Relaxed structures from a DFT study of Si on Ni's site at the antiphase boundary on (110) in NiAl (Pm-3m)

They can include metastable forms and reference structures, such as a clean host or a free molecule. Learned potentials proposed many of the starting structures, and made any amorphous part.

A guest at one site (Al72Ni71Si), relaxed in r2SCAN:
144
Lattice="0 8.1003 0 -8.5917 0 0 -1.4319 -2.842 24.3886" pbc="T T T"
Al -7.166 0.417 0.951
Al -4.301 0.416 0.95
Al -1.436 0.417 0.951
Ni -8.597 2.444 0.952
Ni -5.733 2.442 0.953
Ni -2.869 2.44 0.954
Al -7.164 4.466 0.952
Al -4.3 4.466 0.95
Al -1.438 4.466 0.952
Ni -8.596 6.49 0.951
Ni -5.734 6.493 0.954
Ni -2.867 6.492 0.953
Ni -8.597 0.412 2.975
Ni -5.734 0.406 2.976
Ni -2.868 0.406 2.977
Al -7.166 2.433 2.976
Al -4.301 2.434 2.972
Al -1.436 2.433 2.976
Ni -8.597 4.459 2.974
Ni -5.733 4.458 2.975
Ni -2.868 4.458 2.976
Al -7.169 6.486 2.975
Al -4.301 6.484 2.97
Al -1.433 6.486 2.975
Al -7.172 0.406 5.005
Al -4.301 0.409 4.995
Al -1.431 0.407 5.005
Ni -8.598 2.437 5.003
Ni -5.729 2.431 4.995
Ni -2.873 2.431 4.995
Al -7.16 4.457 4.994
Al -4.302 4.457 5.001
Al -1.442 4.457 4.994
Ni -8.598 6.472 5.006
Ni -5.732 6.485 4.988
Ni -2.871 6.486 4.989
Ni -5.723 0.411 7.013
Ni -2.882 0.411 7.013
Al -7.153 2.43 7.014
Al -4.302 2.432 7.033
Al -1.449 2.43 7.014
Ni -8.598 4.451 7.005
Ni -5.734 4.464 7.024
Ni -2.87 4.463 7.024
Al -7.165 6.481 7.018
Al -4.301 6.481 7.017
Al -1.437 6.482 7.018
Ni -8.598 0.414 7.062
Al -7.162 0.385 9.035
Al -1.442 0.384 9.035
Ni -8.597 2.456 9.004
Al -7.15 4.433 9.041
Al -4.301 4.426 9.047
Al -1.453 4.433 9.041
Ni -5.733 6.47 9.038
Ni -2.868 6.471 9.038
Al -4.302 0.382 9.067
Ni -5.744 2.386 9.072
Ni -2.859 2.385 9.071
Ni -8.597 6.441 9.051
Al -4.302 2.367 11.047
Al -7.164 2.465 11.038
Al -1.439 2.465 11.037
Ni -8.597 4.429 11.045
Al -7.107 6.35 11.015
Al -1.495 6.351 11.014
Al -4.301 6.489 11.027
Ni -5.8 0.382 11.074
Ni -2.803 0.382 11.075
Ni -5.673 4.418 11.076
Ni -2.929 4.418 11.078
Si -8.595 0.286 11.339
Ni -7.226 -0.371 13.145
Ni -1.374 -0.37 13.144
Ni -4.302 -0.35 13.176
Al -5.744 1.653 13.24
Al -2.857 1.653 13.24
Ni -7.14 3.703 13.193
Ni -4.302 3.665 13.202
Ni -1.462 3.702 13.193
Al -8.597 5.676 13.233
Al -5.716 5.713 13.238
Al -2.884 5.713 13.238
Al -8.596 1.769 13.346
Al -8.596 -0.363 15.213
Al -5.734 -0.362 15.198
Al -2.867 -0.362 15.196
Ni -4.3 1.658 15.219
Al -8.596 3.704 15.231
Al -5.728 3.688 15.214
Al -2.872 3.689 15.213
Ni -7.157 5.715 15.22
Ni -4.3 5.722 15.221
Ni -1.443 5.715 15.22
Ni -7.147 1.664 15.252
Ni -1.455 1.664 15.252
Ni -7.16 -0.386 17.231
Ni -4.298 -0.391 17.233
Ni -1.44 -0.386 17.231
Ni -7.156 3.669 17.249
Ni -4.3 3.664 17.245
Ni -1.442 3.668 17.25
Al -8.596 5.695 17.245
Al -5.73 5.695 17.247
Al -2.869 5.694 17.247
Al -8.596 1.645 17.255
Al -5.726 1.641 17.256
Al -2.875 1.641 17.256
Al -8.596 -0.385 19.261
Al -5.732 -0.386 19.263
Al -2.868 -0.386 19.263
Ni -7.163 1.64 19.277
Ni -4.299 1.639 19.282
Ni -1.437 1.641 19.276
Al -8.596 3.665 19.27
Al -5.731 3.665 19.271
Al -2.869 3.665 19.272
Ni -7.164 5.689 19.268
Ni -4.3 5.69 19.275
Ni -1.436 5.69 19.266
Al -8.597 -2.412 21.29
Al -5.734 -2.412 21.293
Al -2.867 -2.412 21.292
Ni -7.165 -0.388 21.287
Ni -4.3 -0.385 21.289
Ni -1.436 -0.387 21.288
Al -8.597 1.637 21.295
Al -5.734 1.637 21.297
Al -2.867 1.637 21.298
Ni -7.165 3.663 21.295
Ni -4.301 3.666 21.294
Ni -1.435 3.663 21.295
Ni -7.165 -2.419 23.314
Ni -4.3 -2.419 23.313
Ni -1.436 -2.42 23.312
Al -8.596 -0.394 23.315
Al -5.733 -0.394 23.316
Al -2.868 -0.394 23.315
Ni -7.165 1.632 23.317
Ni -4.301 1.632 23.315
Ni -1.436 1.63 23.321
Al -8.597 3.656 23.317
Al -5.732 3.657 23.319
Al -2.869 3.656 23.317

A guest at one site (Al72Ni71Si), relaxed in r2SCAN:
144
Lattice="0 8.1003 0 -8.5917 0 0 -1.4319 -2.842 24.3886" pbc="T T T"
Al -4.301 0.414 0.946
Ni -8.596 2.437 0.941
Ni -5.736 2.44 0.945
Ni -2.866 2.44 0.945
Al -4.301 4.465 0.948
Al -7.167 0.414 0.951
Al -1.435 0.414 0.95
Al -7.168 4.464 0.953
Al -1.434 4.464 0.954
Ni -8.596 6.49 0.952
Ni -5.734 6.489 0.955
Ni -2.868 6.489 0.955
Ni -8.597 0.414 2.98
Ni -5.732 0.413 2.972
Ni -2.87 0.413 2.972
Al -7.169 2.44 2.969
Al -4.301 2.438 2.953
Al -1.432 2.44 2.969
Ni -8.596 4.468 2.989
Ni -5.733 4.461 2.975
Ni -2.87 4.462 2.975
Al -7.165 6.489 2.972
Al -4.301 6.488 2.976
Al -1.436 6.489 2.972
Al -7.16 0.413 4.993
Al -4.302 0.412 5
Al -1.443 0.413 4.993
Ni -8.598 2.436 5.001
Ni -5.712 2.44 4.964
Ni -2.891 2.44 4.964
Al -7.164 4.467 5.002
Al -4.301 4.469 5.002
Al -1.439 4.467 5.002
Ni -8.597 6.49 5
Ni -5.736 6.489 4.997
Ni -2.867 6.489 4.997
Ni -8.598 0.414 7.011
Ni -5.731 0.432 7.03
Ni -2.873 0.431 7.029
Al -7.13 2.443 6.961
Al -4.302 2.447 7.033
Al -1.473 2.442 6.961
Ni -5.73 4.47 7.032
Ni -2.874 4.468 7.032
Al -7.161 6.494 7.016
Al -4.301 6.497 7.016
Al -1.442 6.493 7.017
Ni -8.598 4.462 7.05
Al -7.124 0.35 9.049
Al -1.48 0.35 9.049
Ni -8.597 6.493 9.048
Al -4.301 0.443 9.06
Ni -5.801 2.439 9.058
Ni -2.803 2.439 9.059
Si -8.596 2.456 9.085
Al -4.301 4.436 9.061
Al -7.113 4.538 9.059
Al -1.489 4.538 9.058
Ni -5.687 6.493 9.058
Ni -2.916 6.493 9.059
Ni -8.596 0.443 11.036
Al -4.302 2.441 11.03
Ni -8.597 4.428 11.039
Al -7.168 6.493 11.044
Al -1.435 6.494 11.045
Ni -5.728 0.415 11.075
Ni -2.875 0.414 11.075
Al -7.106 2.437 11.127
Al -1.497 2.436 11.126
Ni -5.731 4.461 11.072
Ni -2.871 4.46 11.072
Al -4.302 6.488 11.052
Ni -7.167 -0.37 13.196
Ni -4.302 -0.378 13.2
Ni -1.435 -0.368 13.195
Al -8.595 1.642 13.248
Ni -7.163 3.68 13.214
Ni -4.301 3.682 13.199
Ni -1.438 3.679 13.214
Al -8.596 5.693 13.232
Al -5.736 5.696 13.239
Al -2.864 5.696 13.239
Al -5.715 1.639 13.265
Al -2.886 1.638 13.265
Al -8.596 -0.384 15.207
Al -5.734 -0.385 15.212
Al -2.866 -0.385 15.211
Ni -7.165 1.644 15.231
Ni -4.3 1.639 15.242
Ni -1.435 1.644 15.23
Al -8.596 3.668 15.216
Al -5.729 3.668 15.215
Al -2.871 3.668 15.215
Ni -7.166 5.694 15.224
Ni -4.3 5.694 15.221
Ni -1.435 5.694 15.225
Ni -7.165 -0.414 17.237
Ni -4.299 -0.415 17.236
Ni -1.434 -0.415 17.234
Ni -7.163 3.636 17.24
Ni -4.299 3.636 17.243
Ni -1.435 3.636 17.239
Al -8.596 5.667 17.25
Al -5.732 5.668 17.249
Al -2.868 5.667 17.249
Al -8.596 1.618 17.253
Al -5.733 1.617 17.255
Al -2.867 1.617 17.255
Al -8.596 -0.405 19.264
Al -5.732 -0.405 19.264
Al -2.868 -0.404 19.263
Ni -7.164 1.619 19.276
Ni -4.3 1.621 19.278
Ni -1.436 1.62 19.275
Al -8.597 3.645 19.267
Al -5.732 3.646 19.268
Al -2.867 3.646 19.268
Ni -7.164 5.67 19.273
Ni -4.3 5.672 19.272
Ni -1.436 5.672 19.272
Al -8.596 -2.424 21.291
Al -5.732 -2.424 21.292
Al -2.869 -2.424 21.291
Ni -7.165 -0.397 21.289
Ni -4.3 -0.397 21.288
Ni -1.437 -0.397 21.289
Al -8.597 1.627 21.293
Al -5.733 1.627 21.295
Al -2.868 1.627 21.294
Ni -7.165 3.653 21.293
Ni -4.301 3.653 21.293
Ni -1.436 3.654 21.297
Ni -7.165 -2.426 23.312
Ni -4.3 -2.426 23.312
Ni -1.437 -2.428 23.31
Al -8.597 -0.401 23.312
Al -5.733 -0.401 23.313
Al -2.868 -0.402 23.312
Ni -7.166 1.623 23.315
Ni -4.299 1.622 23.315
Ni -1.437 1.622 23.313
Al -8.596 3.648 23.318
Al -5.732 3.649 23.317
Al -2.869 3.648 23.318

A guest at one site (Al72Ni71Si), relaxed in r2SCAN:
144
Lattice="0 8.1003 0 -8.5917 0 0 -1.4319 -2.842 24.3886" pbc="T T T"
Al -7.166 0.419 0.943
Al -4.301 0.419 0.926
Al -1.435 0.419 0.943
Ni -5.732 6.494 0.948
Ni -2.87 6.494 0.949
Ni -8.597 2.442 0.959
Ni -5.734 2.444 0.951
Ni -2.868 2.445 0.95
Al -7.166 4.469 0.951
Al -4.301 4.468 0.954
Al -1.435 4.469 0.951
Ni -8.597 6.497 0.951
Ni -5.709 0.416 2.939
Ni -2.892 0.416 2.939
Ni -8.597 0.417 2.971
Al -7.168 2.446 2.978
Al -4.301 2.447 2.973
Al -1.433 2.446 2.977
Ni -8.597 4.473 2.979
Ni -5.74 4.465 2.982
Ni -2.862 4.465 2.983
Al -7.164 6.49 2.97
Al -4.301 6.487 2.973
Al -1.437 6.49 2.97
Al -7.114 0.416 4.923
Al -1.488 0.416 4.925
Al -4.302 0.423 5.011
Ni -8.597 2.405 5.048
Ni -5.73 2.444 4.999
Ni -2.874 2.442 4.999
Al -7.167 4.471 5
Al -4.301 4.472 4.997
Al -1.435 4.47 5
Ni -8.598 6.511 5.014
Ni -5.73 6.499 5
Ni -2.872 6.499 5
Ni -5.805 0.438 7.032
Ni -2.804 0.438 7.032
Si -8.596 0.459 7.018
Al -4.302 2.424 7.027
Al -7.108 2.538 7.03
Al -1.495 2.536 7.029
Ni -8.599 4.488 7.037
Ni -5.679 4.494 7.039
Ni -2.924 4.494 7.04
Al -7.128 6.441 7.027
Al -1.475 6.442 7.027
Al -4.302 6.541 7.025
Ni -8.597 2.399 9.019
Ni -8.597 6.489 9.045
Al -7.12 0.399 9.138
Al -4.301 0.405 9.056
Al -1.482 0.399 9.137
Ni -5.731 2.424 9.055
Ni -2.872 2.424 9.055
Al -7.168 4.453 9.075
Al -4.301 4.453 9.081
Al -1.435 4.453 9.075
Ni -5.731 6.482 9.052
Ni -2.872 6.482 9.051
Al -7.168 2.427 11.042
Al -4.301 2.433 11.044
Al -1.434 2.428 11.041
Al -7.167 6.474 11.045
Al -4.301 6.467 11.042
Al -1.437 6.473 11.045
Ni -8.596 0.395 11.079
Ni -5.705 0.391 11.107
Ni -2.895 0.391 11.108
Ni -8.597 4.446 11.085
Ni -5.743 4.445 11.077
Ni -2.86 4.445 11.077
Ni -7.169 -0.378 13.203
Ni -4.301 -0.387 13.214
Ni -1.433 -0.379 13.203
Al -8.596 1.642 13.236
Al -5.729 1.641 13.242
Al -2.871 1.641 13.242
Ni -7.163 3.67 13.202
Ni -4.301 3.678 13.199
Ni -1.439 3.671 13.201
Al -8.596 5.689 13.239
Al -5.735 5.692 13.239
Al -2.865 5.692 13.238
Al -8.596 -0.384 15.21
Al -5.734 -0.385 15.211
Al -2.866 -0.385 15.211
Ni -7.165 1.642 15.222
Ni -4.3 1.64 15.229
Ni -1.436 1.641 15.222
Al -8.596 3.665 15.208
Al -5.732 3.666 15.208
Al -2.868 3.666 15.208
Ni -7.166 5.691 15.224
Ni -4.3 5.691 15.221
Ni -1.434 5.691 15.223
Ni -7.164 -0.414 17.236
Ni -4.299 -0.412 17.237
Ni -1.435 -0.414 17.235
Al -8.596 1.618 17.248
Al -5.733 1.619 17.249
Al -2.867 1.619 17.249
Ni -7.164 3.637 17.234
Ni -4.299 3.638 17.233
Ni -1.435 3.637 17.233
Al -8.596 5.668 17.247
Al -5.732 5.669 17.246
Al -2.868 5.669 17.246
Al -8.596 -0.402 19.263
Al -5.732 -0.403 19.264
Al -2.867 -0.402 19.263
Ni -7.164 1.622 19.274
Ni -4.3 1.622 19.274
Ni -1.436 1.623 19.274
Al -8.596 3.647 19.262
Al -5.732 3.647 19.263
Al -2.868 3.647 19.262
Ni -7.164 5.672 19.269
Ni -4.3 5.672 19.268
Ni -1.436 5.673 19.269
Al -8.597 -2.422 21.287
Al -5.732 -2.422 21.287
Al -2.868 -2.422 21.286
Ni -7.165 -0.395 21.289
Ni -4.299 -0.396 21.29
Ni -1.437 -0.395 21.29
Al -8.596 1.628 21.292
Al -5.732 1.628 21.293
Al -2.869 1.628 21.292
Ni -7.165 3.656 21.287
Ni -4.299 3.655 21.288
Ni -1.437 3.656 21.288
Ni -7.166 -2.423 23.303
Ni -4.298 -2.423 23.302
Ni -1.436 -2.427 23.304
Al -8.598 -0.399 23.316
Al -5.733 -0.397 23.313
Al -2.866 -0.398 23.316
Ni -7.166 1.626 23.316
Ni -4.299 1.626 23.317
Ni -1.436 1.625 23.313
Al -8.597 3.651 23.314
Al -5.733 3.651 23.311
Al -2.868 3.651 23.314

A guest at one site (Al72Ni71Si), relaxed in r2SCAN:
144
Lattice="0 8.1003 0 -8.5917 0 0 -1.4319 -2.842 24.3886" pbc="T T T"
Al -7.122 0.419 0.881
Al -1.48 0.418 0.882
Al -7.164 4.469 0.943
Al -4.301 4.468 0.941
Al -1.437 4.469 0.944
Al -4.301 0.419 0.959
Ni -8.596 2.431 0.971
Ni -5.731 2.441 0.957
Ni -2.87 2.44 0.956
Ni -8.596 6.509 0.973
Ni -5.73 6.499 0.955
Ni -2.872 6.498 0.955
Si -8.596 0.414 3.001
Ni -5.803 0.415 2.984
Ni -2.801 0.415 2.984
Al -4.301 2.41 2.977
Al -7.118 2.514 2.977
Al -1.483 2.514 2.976
Ni -8.597 4.466 2.977
Ni -5.682 4.465 2.979
Ni -2.92 4.465 2.98
Al -7.116 6.419 2.974
Al -1.486 6.419 2.973
Al -4.301 6.524 2.978
Al -4.302 0.422 5.004
Ni -8.598 2.419 4.971
Ni -5.729 2.446 4.998
Ni -2.875 2.446 4.998
Al -7.17 4.473 5.014
Al -4.301 4.474 5.02
Al -1.434 4.473 5.014
Ni -8.598 6.53 4.964
Ni -5.731 6.501 4.997
Ni -2.872 6.5 4.996
Al -7.111 0.425 5.094
Al -1.492 0.425 5.094
Ni -8.598 0.434 7.047
Al -7.166 2.454 7.03
Al -4.301 2.458 7.03
Al -1.437 2.455 7.03
Ni -8.598 4.483 7.044
Ni -5.744 4.484 7.035
Ni -2.861 4.484 7.036
Al -7.167 6.5 7.028
Al -4.301 6.497 7.028
Al -1.436 6.5 7.028
Ni -5.708 0.433 7.084
Ni -2.896 0.434 7.084
Ni -8.597 6.481 9.05
Al -7.168 0.405 9.076
Al -4.301 0.404 9.095
Al -1.435 0.405 9.077
Ni -8.598 2.429 9.052
Ni -5.733 2.429 9.058
Ni -2.87 2.429 9.059
Al -7.166 4.455 9.069
Al -4.301 4.455 9.064
Al -1.437 4.455 9.069
Ni -5.734 6.479 9.056
Ni -2.869 6.48 9.056
Al -7.167 2.428 11.041
Al -4.301 2.43 11.044
Al -1.436 2.428 11.041
Al -7.167 6.477 11.039
Al -4.302 6.476 11.042
Al -1.436 6.477 11.039
Ni -8.596 0.396 11.083
Ni -5.735 0.397 11.086
Ni -2.866 0.396 11.086
Ni -8.597 4.447 11.074
Ni -5.733 4.447 11.071
Ni -2.869 4.447 11.073
Ni -7.164 -0.38 13.2
Ni -4.301 -0.379 13.201
Ni -1.436 -0.379 13.2
Al -8.596 1.641 13.236
Al -5.732 1.642 13.238
Al -2.868 1.642 13.238
Ni -7.165 3.673 13.198
Ni -4.301 3.675 13.198
Ni -1.436 3.673 13.198
Al -8.596 5.691 13.232
Al -5.733 5.691 13.232
Al -2.867 5.692 13.232
Al -8.596 -0.385 15.205
Al -5.732 -0.385 15.207
Al -2.868 -0.385 15.205
Ni -7.164 1.64 15.222
Ni -4.3 1.64 15.222
Ni -1.436 1.64 15.223
Al -8.596 3.665 15.204
Al -5.732 3.665 15.205
Al -2.868 3.665 15.204
Ni -7.164 5.69 15.217
Ni -4.3 5.69 15.216
Ni -1.436 5.69 15.216
Ni -7.164 -0.414 17.231
Ni -4.298 -0.415 17.231
Ni -1.435 -0.413 17.23
Al -8.595 1.618 17.246
Al -5.732 1.618 17.246
Al -2.868 1.618 17.246
Ni -7.164 3.639 17.23
Ni -4.298 3.638 17.231
Ni -1.436 3.637 17.228
Al -8.597 5.669 17.24
Al -5.732 5.668 17.24
Al -2.867 5.668 17.24
Al -8.597 -0.403 19.261
Al -5.732 -0.402 19.257
Al -2.866 -0.403 19.261
Ni -7.164 1.623 19.273
Ni -4.299 1.622 19.273
Ni -1.436 1.623 19.271
Al -8.598 3.647 19.26
Al -5.732 3.646 19.257
Al -2.866 3.647 19.26
Ni -7.166 5.672 19.26
Ni -4.297 5.672 19.26
Ni -1.436 5.673 19.26
Al -8.599 -2.423 21.283
Al -5.733 -2.422 21.267
Al -2.866 -2.423 21.283
Ni -7.164 -0.396 21.284
Ni -4.301 -0.395 21.284
Ni -1.436 -0.395 21.293
Al -8.596 1.628 21.288
Al -5.733 1.628 21.292
Al -2.869 1.628 21.287
Ni -7.164 3.655 21.284
Ni -4.301 3.655 21.284
Ni -1.436 3.653 21.292
Ni -7.142 -2.424 23.277
Ni -4.323 -2.424 23.277
Ni -1.437 -2.424 23.31
Al -8.595 -0.397 23.312
Al -5.733 -0.394 23.314
Al -2.869 -0.397 23.312
Ni -7.17 1.627 23.314
Ni -4.294 1.627 23.314
Ni -1.437 1.625 23.308
Al -8.596 3.65 23.312
Al -5.733 3.648 23.312
Al -2.869 3.65 23.312

A guest at one site (Al72Ni71Si), relaxed in r2SCAN:
144
Lattice="0 8.1003 0 -8.5917 0 0 -1.4319 -2.842 24.3886" pbc="T T T"
Al -7.118 0.348 0.952
Al -1.483 0.348 0.951
Al -4.301 0.451 0.953
Si -8.596 2.448 0.954
Ni -5.801 2.444 0.956
Ni -2.802 2.444 0.956
Al -4.301 4.437 0.954
Al -7.115 4.542 0.955
Al -1.486 4.542 0.954
Ni -8.597 6.494 0.956
Ni -5.68 6.495 0.956
Ni -2.921 6.496 0.957
Ni -8.597 0.439 2.955
Ni -5.731 0.419 2.978
Ni -2.871 0.418 2.978
Al -4.301 2.442 2.973
Ni -8.597 4.443 2.953
Ni -5.73 4.463 2.98
Ni -2.873 4.462 2.98
Al -7.167 6.493 2.987
Al -4.301 6.493 2.991
Al -1.435 6.493 2.987
Al -7.116 2.443 3.057
Al -1.486 2.442 3.057
Al -7.166 0.42 5.012
Al -4.301 0.418 5.011
Al -1.438 0.42 5.012
Ni -8.597 2.446 5.006
Ni -5.71 2.449 5.04
Ni -2.894 2.448 5.04
Al -7.166 4.475 5.012
Al -4.301 4.478 5.013
Al -1.437 4.475 5.012
Ni -8.598 6.496 5.006
Ni -5.741 6.498 4.999
Ni -2.862 6.498 4.999
Ni -8.598 0.434 7.037
Ni -5.734 0.433 7.044
Ni -2.87 0.434 7.044
Al -7.168 2.452 7.035
Al -1.435 2.453 7.035
Ni -8.598 4.484 7.036
Ni -5.735 4.484 7.044
Ni -2.87 4.484 7.045
Al -7.166 6.502 7.029
Al -4.301 6.503 7.025
Al -1.437 6.503 7.029
Al -4.301 2.452 7.052
Al -7.168 0.406 9.067
Al -4.302 0.405 9.07
Al -1.436 0.406 9.068
Ni -8.597 2.431 9.061
Ni -5.736 2.43 9.062
Ni -2.867 2.43 9.062
Al -7.168 4.456 9.068
Al -4.301 4.456 9.071
Al -1.435 4.456 9.068
Ni -8.597 6.481 9.053
Ni -5.735 6.48 9.05
Ni -2.869 6.481 9.051
Al -7.166 2.429 11.043
Al -4.302 2.429 11.042
Al -1.437 2.429 11.043
Al -7.165 6.479 11.038
Al -4.302 6.479 11.038
Al -1.437 6.479 11.038
Ni -8.596 0.398 11.075
Ni -5.734 0.399 11.073
Ni -2.868 0.398 11.074
Ni -8.597 4.447 11.077
Ni -5.734 4.448 11.076
Ni -2.868 4.447 11.076
Ni -7.165 -0.378 13.195
Ni -4.3 -0.377 13.194
Ni -1.437 -0.378 13.194
Al -8.596 1.642 13.234
Al -5.732 1.642 13.235
Al -2.868 1.642 13.234
Ni -7.164 3.672 13.2
Ni -4.301 3.673 13.199
Ni -1.436 3.672 13.201
Al -8.595 5.691 13.232
Al -5.732 5.691 13.232
Al -2.869 5.691 13.231
Al -8.597 -0.385 15.199
Al -5.732 -0.385 15.2
Al -2.868 -0.386 15.199
Ni -7.165 1.64 15.219
Ni -4.299 1.639 15.219
Ni -1.436 1.64 15.218
Al -8.596 3.665 15.206
Al -5.731 3.665 15.206
Al -2.868 3.665 15.205
Ni -7.164 5.691 15.217
Ni -4.299 5.691 15.217
Ni -1.436 5.691 15.216
Ni -7.165 -0.414 17.22
Ni -4.297 -0.414 17.221
Ni -1.435 -0.415 17.221
Al -8.598 1.617 17.244
Al -5.732 1.618 17.241
Al -2.866 1.617 17.244
Ni -7.164 3.636 17.234
Ni -4.298 3.635 17.234
Ni -1.435 3.635 17.231
Al -8.597 5.667 17.243
Al -5.732 5.666 17.24
Al -2.866 5.667 17.243
Al -5.732 -0.404 19.236
Al -8.598 -0.404 19.253
Al -2.866 -0.403 19.253
Ni -7.164 1.621 19.266
Ni -4.3 1.622 19.266
Ni -1.436 1.622 19.274
Al -8.596 3.647 19.259
Al -5.732 3.647 19.263
Al -2.867 3.647 19.259
Ni -7.164 5.671 19.265
Ni -4.3 5.672 19.265
Ni -1.436 5.674 19.272
Al -8.596 -2.425 21.286
Al -5.733 -2.427 21.287
Al -2.869 -2.425 21.286
Ni -7.141 -0.396 21.25
Ni -4.324 -0.396 21.25
Ni -1.437 -0.396 21.284
Al -8.596 1.63 21.289
Al -5.733 1.632 21.289
Al -2.868 1.629 21.289
Ni -7.171 3.655 21.291
Ni -4.293 3.654 21.291
Ni -1.436 3.655 21.286
Al -8.548 -0.4 23.238
Al -2.917 -0.4 23.239
Ni -7.161 -2.421 23.315
Ni -4.304 -2.421 23.314
Ni -1.436 -2.404 23.335
Al -5.733 -0.398 23.322
Ni -7.162 1.624 23.316
Ni -4.302 1.623 23.316
Ni -1.437 1.601 23.343
Al -8.598 3.651 23.309
Al -5.733 3.651 23.305
Al -2.866 3.651 23.309
